Relaxed structures from a DFT study of a free-standing (111) film of 5 cation layers cut from polar orthorhombic (Pca21) HfO2; polar axis c, with 1 × (F⁻ added on the positive face and O replaced by F on the negative face) per 45 Å² cell

They can include metastable forms, forms that only their symmetry keeps from distorting, and reference structures, such as a clean host or a free molecule. Many lattices were held, and may come from another functional. Learned potentials proposed many of the starting structures, and made any amorphous part.

A film (2 F, 20 Hf and 39 O atoms), relaxed in r2SCAN+rVV10:
61
Lattice="7.1084 0 0 3.5377 6.319 0 0 0 28.6" pbc="T T F"
F 6.158 4.534 7.024
O 0.861 0.184 7.716
O 8.705 5.747 7.731
O 3.602 2.56 7.893
Hf 3.451 4.905 8.434
Hf 5.161 1.335 8.636
Hf 1.8 1.673 8.614
O 6.874 2.498 8.589
Hf 7.136 4.611 8.698
O 3.332 0.297 9.278
O 8.985 3.716 9.406
O 5.076 4.536 9.589
O 6.329 0.011 9.881
O 1.562 1.411 10.636
O 4.608 2.029 10.561
O 7.19 4.617 10.95
Hf 3.441 0.453 11.398
Hf 5.322 3.702 11.479
Hf 8.755 3.351 11.567
Hf 7.107 0.245 11.708
O 3.331 4.457 11.76
O 6.901 2.294 12.193
O 5.412 5.74 12.366
O 5.115 0.185 12.507
O 2.814 1.996 12.74
O 8.137 4.041 13.517
O 5.111 3.411 13.583
O 7.186 0.294 13.928
Hf 6.968 2.46 14.322
Hf 8.858 5.697 14.445
Hf 5.186 5.328 14.51
Hf 3.539 2.244 14.619
O 3.333 0.137 14.664
O 3.323 4.288 15.142
O 5.395 1.43 15.304
O 1.549 2.164 15.417
O 6.375 4.009 15.678
O 8.669 5.436 16.546
O 4.599 6.003 16.464
O 3.606 2.297 16.856
Hf 3.401 4.463 17.255
Hf 1.757 1.355 17.368
Hf 5.171 1.041 17.502
Hf 7.082 4.265 17.545
O 6.878 2.137 17.583
O 6.862 6.278 18.1
O 8.925 3.439 18.223
O 5.103 4.104 18.341
O 9.958 6.009 18.636
O 1.558 1.155 19.439
O 4.544 1.714 19.429
O 7.159 4.329 19.793
Hf 3.396 0.103 20.281
Hf 8.653 2.981 20.289
Hf 5.262 3.455 20.27
Hf 10.473 6.302 20.536
O 3.262 4.029 20.586
O 6.823 2.115 21.015
O 5.23 5.46 21.067
O 8.63 6.083 21.258
F 2.708 1.666 21.576

A film (2 F, 20 Hf and 39 O atoms), relaxed in r2SCAN+rVV10:
61
Lattice="7.1084 0 0 3.5377 6.319 0 0 0 28.4" pbc="T T F"
F 8.306 3.303 6.994
O 0.964 0.107 7.505
O 8.707 5.784 7.588
O 3.657 2.598 7.768
Hf 1.757 1.74 8.334
Hf 3.438 4.903 8.289
Hf 5.107 1.343 8.529
O 6.778 2.504 8.626
Hf 7.285 4.544 8.622
O 3.331 0.263 9.095
O 5.135 4.5 9.345
O 9.049 3.74 9.362
O 9.898 6.313 9.715
O 1.568 1.417 10.433
O 4.557 2.029 10.439
O 7.219 4.617 10.764
Hf 3.422 0.447 11.214
Hf 5.336 3.701 11.287
Hf 8.788 3.322 11.436
Hf 7.123 0.252 11.538
O 3.363 4.453 11.604
O 6.903 2.296 12.02
O 5.424 5.724 12.186
O 5.116 0.174 12.327
O 2.792 1.971 12.593
O 5.115 3.396 13.404
O 8.131 4.038 13.356
O 7.197 0.293 13.753
Hf 6.968 2.453 14.154
Hf 5.188 5.315 14.336
Hf 8.862 5.697 14.266
O 3.334 0.127 14.499
Hf 3.545 2.235 14.458
O 3.327 4.282 14.965
O 5.4 1.419 15.135
O 1.55 2.164 15.253
O 6.365 3.996 15.511
O 4.599 5.996 16.291
O 8.669 5.425 16.372
O 3.61 2.289 16.684
Hf 3.401 4.455 17.081
Hf 1.757 1.346 17.197
Hf 5.172 1.029 17.333
O 6.878 2.128 17.416
Hf 7.084 4.255 17.374
O 6.863 6.269 17.929
O 8.928 3.429 18.052
O 5.103 4.097 18.171
O 9.959 5.999 18.465
O 1.559 1.145 19.269
O 4.544 1.705 19.258
O 7.161 4.32 19.621
Hf 3.397 0.094 20.111
Hf 8.654 2.972 20.118
Hf 5.262 3.447 20.098
O 3.262 4.02 20.416
Hf 10.474 6.292 20.366
O 6.823 2.106 20.843
O 5.231 5.451 20.896
O 8.631 6.074 21.088
F 2.708 1.657 21.406
